Relaxed crystal structures

NaMgHg2 (Fm-3m), relaxed in r2SCAN:
{"group": "Fm-3m", "cell": {"a": 7.071}, "sites": [["Na", "4a", 0, 0, 0], ["Mg", "4b", 0.5, 0.5, 0.5], ["Hg", "8c", 0.25, 0.25, 0.25]]}

NaLiHg2 (Fm-3m), relaxed in r2SCAN:
{"group": "Fm-3m", "cell": {"a": 7.015}, "sites": [["Na", "4a", 0, 0, 0], ["Li", "4b", 0.5, 0.5, 0.5], ["Hg", "8c", 0.25, 0.25, 0.25]]}

NaLiHg2 (P4/mmm), relaxed in r2SCAN:
{"group": "P4/mmm", "cell": {"a": 3.4, "c": 7.382}, "sites": [["Na", "1a", 0, 0, 0], ["Li", "1b", 0, 0, 0.5], ["Hg", "2h", 0.5, 0.5, 0.2887]]}

NaIn3 (Pm-3m), relaxed in PBE:
{"group": "Pm-3m", "cell": {"a": 4.731}, "sites": [["Na", "1a", 0, 0, 0], ["In", "3c", 0, 0.5, 0.5]]}

NaIn2Sn (P4/mmm), relaxed in r2SCAN:
{"group": "P4/mmm", "cell": {"a": 4.654, "c": 4.699}, "sites": [["Na", "1a", 0, 0, 0], ["Sn", "1c", 0.5, 0.5, 0], ["In", "2e", 0, 0.5, 0.5]]}

NaCd3 (Pm-3m), relaxed in PBE:
{"group": "Pm-3m", "cell": {"a": 4.577}, "sites": [["Na", "1a", 0, 0, 0], ["Cd", "3c", 0, 0.5, 0.5]]}

NaCd2 (P6/mmm), relaxed in r2SCAN:
{"group": "P6/mmm", "cell": {"a": 5.062, "c": 3.21}, "sites": [["Na", "1a", 0, 0, 0], ["Cd", "2d", "1/3", "2/3", 0.5]]}

NaCaCd2 (Fm-3m), relaxed in PBE:
{"group": "Fm-3m", "cell": {"a": 7.625}, "sites": [["Na", "4a", 0, 0, 0], ["Ca", "4b", 0.5, 0.5, 0.5], ["Cd", "8c", 0.25, 0.25, 0.25]]}

NaLiCd2 (P4/mmm), relaxed in r2SCAN:
{"group": "P4/mmm", "cell": {"a": 3.32, "c": 7.825}, "sites": [["Na", "1a", 0, 0, 0], ["Li", "1b", 0, 0, 0.5], ["Cd", "2h", 0.5, 0.5, 0.2958]]}

NaHgIn2 (P4/mmm), relaxed in r2SCAN:
{"group": "P4/mmm", "cell": {"a": 4.53, "c": 4.765}, "sites": [["Na", "1a", 0, 0, 0], ["Hg", "1c", 0.5, 0.5, 0], ["In", "2e", 0, 0.5, 0.5]]}

NaGa2Al2 (I4/mmm), relaxed in LDA:
{"group": "I4/mmm", "cell": {"a": 4.096, "c": 11.142}, "sites": [["Na", "2a", 0, 0, 0], ["Al", "4d", 0, 0.5, 0.25], ["Ga", "4e", 0, 0, 0.3912]]}
